Relaxed surfaces of HfNbO4 (P21/c)

Miller indices refer to the conventional cell with roughly a = 10.3 Å, b = 4.9 Å, c = 5.7 Å, beta = 91.2°. A slab's termination, or an adsorbate's site, needn't be the most stable one. Unless it was free, the lattice is the bulk crystal's, which may come from another functional.

A (10-1) slab (8 Hf, 8 Nb and 32 O atoms), relaxed in RPBE:
48
Lattice="4.9231 0 0 0 11.9195 0 0 0 24.6078" pbc="T T F"
O 2.241 5.895 7.305
O 0.721 11.733 7.443
O 1.417 3.08 7.563
O 1.056 8.687 7.698
Hf 0.213 1.537 8.3
Nb 2.407 4.366 8.542
Nb 2.25 7.447 8.498
Hf 0.111 10.268 8.66
O 3.825 3.048 8.975
O 3.771 0.062 9.207
O 3.471 8.884 9.195
O 3.612 6.093 9.419
O 1.124 1.597 10.03
O 1.156 4.516 9.996
O 1.324 7.435 10.194
O 1.345 10.45 10.202
Hf 2.502 0.265 10.801
Nb 4.806 5.852 10.958
Nb 4.769 3.241 11.051
Hf 2.503 8.866 11.289
O 3.46 1.737 11.839
O 3.6 10.574 11.789
O 3.531 4.623 12.031
O 3.801 7.519 11.976
O 1.339 0.232 12.632
O 1.069 3.128 12.577
O 0.999 6.014 12.769
O 1.138 9.097 12.819
Hf 0.041 10.805 13.319
Nb 2.344 1.899 13.65
Nb 2.307 4.51 13.557
Hf 0.04 7.486 13.807
O 3.785 0.316 14.413
O 3.807 9.221 14.405
O 3.618 3.235 14.612
O 3.586 6.154 14.578
O 1.151 1.658 15.189
O 1.309 7.689 15.4
O 1.009 10.786 15.412
O 1.364 4.703 15.633
Hf 2.573 9.403 15.948
Nb 4.711 0.304 16.109
Nb 4.869 3.385 16.066
Hf 2.674 6.214 16.308
O 3.518 10.984 16.91
O 3.879 4.671 17.045
O 3.183 7.938 17.165
O 4.703 1.856 17.303

A (10-1) slab with N added as an adsorbate (16 Hf, 1 N, 16 Nb and 64 O atoms, net moment 1 μB), relaxed in RPBE with the first 62 atoms held:
97
Lattice="9.8463 0 0 0 11.9195 0 0 0 24.6078" pbc="T T F"
O 2.241 5.895 6.055
O 7.164 5.895 6.055
O 0.721 11.733 6.193
O 5.644 11.733 6.193
O 1.417 3.08 6.313
O 6.341 3.08 6.313
O 1.056 8.687 6.448
O 5.98 8.687 6.448
Hf 0.213 1.537 7.05
Hf 5.136 1.537 7.05
Nb 2.25 7.447 7.248
Nb 7.173 7.447 7.248
Nb 2.407 4.366 7.292
Nb 7.331 4.366 7.292
Hf 0.111 10.268 7.41
Hf 5.034 10.268 7.41
O 3.825 3.048 7.725
O 8.748 3.048 7.725
O 3.471 8.884 7.945
O 8.394 8.884 7.945
O 3.771 0.062 7.957
O 8.694 0.062 7.957
O 3.612 6.093 8.169
O 8.535 6.093 8.169
O 1.156 4.516 8.746
O 6.079 4.516 8.746
O 1.124 1.597 8.78
O 6.048 1.597 8.78
O 1.324 7.435 8.944
O 6.247 7.435 8.944
O 1.345 10.45 8.952
O 6.268 10.45 8.952
Hf 2.502 0.265 9.551
Hf 7.425 0.265 9.551
Nb 4.806 5.852 9.708
Nb 9.729 5.852 9.708
Nb 4.769 3.241 9.801
Nb 9.692 3.241 9.801
Hf 2.503 8.866 10.039
Hf 7.426 8.866 10.039
O 3.6 10.574 10.539
O 8.523 10.574 10.539
O 3.46 1.737 10.589
O 8.384 1.737 10.589
O 3.801 7.519 10.726
O 8.724 7.519 10.726
O 3.531 4.623 10.781
O 8.454 4.623 10.781
O 1.069 3.128 11.327
O 5.993 3.128 11.327
O 1.339 0.232 11.382
O 6.262 0.232 11.382
O 0.999 6.014 11.519
O 5.922 6.014 11.519
O 1.138 9.097 11.569
O 6.061 9.097 11.569
Hf 0.041 10.805 12.069
Hf 4.964 10.805 12.069
Nb 2.307 4.51 12.307
Nb 7.231 4.51 12.307
Nb 2.344 1.899 12.4
Nb 7.268 1.899 12.4
Hf 4.835 7.4 12.617
Hf 0.009 7.454 12.573
O 8.729 9.248 13.142
O 3.795 0.315 13.168
O 8.757 0.389 13.17
O 3.769 9.204 13.173
O 3.636 3.243 13.337
O 8.439 3.246 13.296
O 3.47 6.096 13.374
O 8.434 6.195 13.372
O 1.329 1.569 13.897
O 6.067 1.737 13.918
O 1.188 4.7 13.993
O 6.211 4.742 14.191
O 1.221 7.679 14.189
O 6.138 7.781 14.163
O 0.997 10.793 14.215
O 5.918 10.84 14.181
Hf 2.51 9.281 14.713
Hf 7.502 9.46 14.682
Nb 4.863 3.425 14.775
Nb 4.638 0.239 14.865
Nb 9.669 0.368 14.858
Hf 7.439 6.311 15.061
Hf 2.431 6.057 15.289
Nb 0.15 3.894 15.526
O 8.446 11.069 15.635
O 3.503 10.94 15.674
O 4.012 4.713 15.765
O 4.584 1.84 15.947
O 3.085 7.85 15.949
O 8.068 8.019 15.891
O 9.677 1.894 15.98
O 8.395 4.81 15.98
N 1.273 4.824 16.567

A (10-1) slab with N added as an adsorbate (16 Hf, 1 N, 16 Nb and 64 O atoms, net moment 0.9 μB), relaxed in RPBE with the first 62 atoms held:
97
Lattice="9.8463 0 0 0 11.9195 0 0 0 24.6078" pbc="T T F"
O 2.241 5.895 6.055
O 7.164 5.895 6.055
O 0.721 11.733 6.193
O 5.644 11.733 6.193
O 1.417 3.08 6.313
O 6.341 3.08 6.313
O 1.056 8.687 6.448
O 5.98 8.687 6.448
Hf 0.213 1.537 7.05
Hf 5.136 1.537 7.05
Nb 2.25 7.447 7.248
Nb 7.173 7.447 7.248
Nb 2.407 4.366 7.292
Nb 7.331 4.366 7.292
Hf 0.111 10.268 7.41
Hf 5.034 10.268 7.41
O 3.825 3.048 7.725
O 8.748 3.048 7.725
O 3.471 8.884 7.945
O 8.394 8.884 7.945
O 3.771 0.062 7.957
O 8.694 0.062 7.957
O 3.612 6.093 8.169
O 8.535 6.093 8.169
O 1.156 4.516 8.746
O 6.079 4.516 8.746
O 1.124 1.597 8.78
O 6.048 1.597 8.78
O 1.324 7.435 8.944
O 6.247 7.435 8.944
O 1.345 10.45 8.952
O 6.268 10.45 8.952
Hf 2.502 0.265 9.551
Hf 7.425 0.265 9.551
Nb 4.806 5.852 9.708
Nb 9.729 5.852 9.708
Nb 4.769 3.241 9.801
Nb 9.692 3.241 9.801
Hf 2.503 8.866 10.039
Hf 7.426 8.866 10.039
O 3.6 10.574 10.539
O 8.523 10.574 10.539
O 3.46 1.737 10.589
O 8.384 1.737 10.589
O 3.801 7.519 10.726
O 8.724 7.519 10.726
O 3.531 4.623 10.781
O 8.454 4.623 10.781
O 1.069 3.128 11.327
O 5.993 3.128 11.327
O 1.339 0.232 11.382
O 6.262 0.232 11.382
O 0.999 6.014 11.519
O 5.922 6.014 11.519
O 1.138 9.097 11.569
O 6.061 9.097 11.569
Hf 0.041 10.805 12.069
Hf 4.964 10.805 12.069
Nb 2.307 4.51 12.307
Nb 7.231 4.51 12.307
Nb 2.344 1.899 12.4
Nb 7.268 1.899 12.4
Hf 0.003 7.501 12.57
Hf 4.938 7.507 12.553
O 3.714 9.127 13.053
O 8.739 9.198 13.136
O 3.572 0.347 13.211
O 8.828 0.344 13.173
O 8.621 3.277 13.233
O 3.683 3.262 13.296
O 3.557 6.113 13.311
O 8.464 6.142 13.325
O 5.986 10.561 13.833
O 6.223 2.033 13.94
O 1.335 1.762 14.045
O 1.103 10.713 14.043
O 6.169 7.64 14.145
O 6.289 4.672 14.185
O 1.264 7.549 14.169
O 1.392 4.589 14.327
Hf 2.523 9.223 14.612
Hf 7.417 9.489 14.627
Nb 4.835 3.306 14.77
Nb 9.634 3.492 14.818
Hf 7.488 6.299 15.047
Nb 9.731 0.167 15.128
Hf 2.708 6.107 15.076
Nb 2.962 0.429 15.198
O 3.576 10.669 15.623
O 9.083 1.977 15.731
O 8.47 10.869 15.749
O 4.157 1.854 15.822
O 4.059 4.709 15.793
O 8.775 4.772 15.821
O 3.192 7.809 15.889
O 8.017 7.937 15.906
N 1.397 0.315 16.269

A (10-1) slab (16 Hf, 16 Nb and 64 O atoms), relaxed in RPBE with the first 62 atoms held:
96
Lattice="9.8463 0 0 0 11.9195 0 0 0 24.6078" pbc="T T F"
O 2.241 5.895 6.055
O 7.164 5.895 6.055
O 0.721 11.733 6.193
O 5.644 11.733 6.193
O 1.417 3.08 6.313
O 6.341 3.08 6.313
O 1.056 8.687 6.448
O 5.98 8.687 6.448
Hf 0.213 1.537 7.05
Hf 5.136 1.537 7.05
Nb 2.25 7.447 7.248
Nb 7.173 7.447 7.248
Nb 2.407 4.366 7.292
Nb 7.331 4.366 7.292
Hf 0.111 10.268 7.41
Hf 5.034 10.268 7.41
O 3.825 3.048 7.725
O 8.748 3.048 7.725
O 3.471 8.884 7.945
O 8.394 8.884 7.945
O 3.771 0.062 7.957
O 8.694 0.062 7.957
O 3.612 6.093 8.169
O 8.535 6.093 8.169
O 1.156 4.516 8.746
O 6.079 4.516 8.746
O 1.124 1.597 8.78
O 6.048 1.597 8.78
O 1.324 7.435 8.944
O 6.247 7.435 8.944
O 1.345 10.45 8.952
O 6.268 10.45 8.952
Hf 2.502 0.265 9.551
Hf 7.425 0.265 9.551
Nb 4.806 5.852 9.708
Nb 9.729 5.852 9.708
Nb 4.769 3.241 9.801
Nb 9.692 3.241 9.801
Hf 2.503 8.866 10.039
Hf 7.426 8.866 10.039
O 3.6 10.574 10.539
O 8.523 10.574 10.539
O 3.46 1.737 10.589
O 8.384 1.737 10.589
O 3.801 7.519 10.726
O 8.724 7.519 10.726
O 3.531 4.623 10.781
O 8.454 4.623 10.781
O 1.069 3.128 11.327
O 5.993 3.128 11.327
O 1.339 0.232 11.382
O 6.262 0.232 11.382
O 0.999 6.014 11.519
O 5.922 6.014 11.519
O 1.138 9.097 11.569
O 6.061 9.097 11.569
Hf 0.041 10.805 12.069
Hf 4.964 10.805 12.069
Nb 2.307 4.51 12.307
Nb 7.231 4.51 12.307
Nb 2.344 1.899 12.4
Nb 7.268 1.899 12.4
Hf 0.044 7.485 12.56
Hf 4.967 7.485 12.559
O 3.78 0.31 13.17
O 8.704 0.31 13.172
O 3.809 9.219 13.156
O 8.733 9.219 13.157
O 3.592 6.151 13.328
O 8.516 6.152 13.331
O 3.621 3.235 13.359
O 8.542 3.234 13.36
O 1.146 1.647 13.935
O 6.071 1.643 13.935
O 6.237 7.687 14.15
O 1.315 7.685 14.151
O 1.012 10.782 14.167
O 5.933 10.781 14.164
O 1.364 4.704 14.392
O 6.289 4.709 14.386
Hf 2.577 9.395 14.701
Hf 7.497 9.397 14.699
Nb 4.884 3.377 14.803
Nb 9.803 3.381 14.809
Nb 4.711 0.298 14.863
Nb 9.635 0.294 14.863
Hf 2.687 6.205 15.06
Hf 7.606 6.208 15.06
O 3.521 10.975 15.665
O 8.445 10.974 15.666
O 3.886 4.655 15.788
O 8.804 4.656 15.791
O 3.191 7.93 15.915
O 8.109 7.933 15.917
O 9.628 1.848 16.049
O 4.709 1.849 16.052
